Relaxed structures from a DFT study of the aqueous cleavage of the Si-Si bond of Si(OH)3-SiH3 (a cluster model of silicon) by OH⁻; no further explicit waters

They can include metastable forms and fragments. Learned potentials proposed many of the starting structures.

The reactants' complex (7 H, 4 O and 2 Si atoms, charge -1, singlet), relaxed in B3LYP-D4 in a continuum of water:
13
pbc="F F F"
O 2.19 1.286 -0.18
Si 1.058 0.124 0.243
O 1.557 -0.112 1.827
O 1.04 -1.171 -0.664
Si -1.064 1.151 0.301
O -1.224 -2.11 -1.602
H 2.195 1.545 -1.113
H 1.112 -0.828 2.303
H -0.363 -1.747 -1.22
H -2.104 0.244 0.869
H -1.09 2.394 1.127
H -1.536 1.537 -1.061
H -1.771 -2.313 -0.829

The products' complex (7 H, 4 O and 2 Si atoms, charge -1, singlet), relaxed in B3LYP-D4 in a continuum of water:
13
pbc="F F F"
O -1.156 1.222 -0.435
Si 0.25 0.883 -1.286
O 0.299 1.907 -2.606
O 1.565 0.984 -0.439
Si 0.189 -1.372 2.2
O -0.105 -0.59 -1.991
H -1.057 1.875 0.272
H -0.497 1.932 -3.157
H -0.234 -1.329 -1.379
H 1.671 -1.347 2.209
H -0.288 -2.315 3.244
H -0.34 -0.018 2.49
H -0.296 -1.831 0.876

An intermediate (7 H, 4 O and 2 Si atoms, charge -1, singlet), relaxed in B3LYP-D4 in a continuum of water:
13
pbc="F F F"
O 1.293 0.309 1.492
Si 0.011 0.398 0.368
O 0.919 1.457 -0.741
O -1.15 1.63 0.572
Si -0.115 -1.229 -1.351
O -0.998 -0.647 1.42
H 2.081 0.765 1.164
H 0.941 2.383 -0.451
H -1.839 1.371 1.201
H 0.867 -1.124 -2.474
H 0.02 -2.628 -0.834
H -1.461 -1.199 -2.008
H -0.569 -1.485 1.642

An intermediate (7 H, 4 O and 2 Si atoms, charge -1, singlet), relaxed in B3LYP-D4 in a continuum of water:
13
pbc="F F F"
O 0.045 1.344 -0.582
Si 1.478 0.606 -0.295
O 2.429 0.561 -1.628
O 2.433 1.46 0.727
Si -2.289 -0.9 0.437
O 1.149 -0.894 0.282
H -0.731 0.765 -0.32
H 2.084 0.118 -2.417
H 2.106 1.616 1.626
H -3.152 -0.289 1.534
H -3.357 -0.988 -0.645
H -2.365 -2.348 0.907
H 0.17 -1.05 0.374
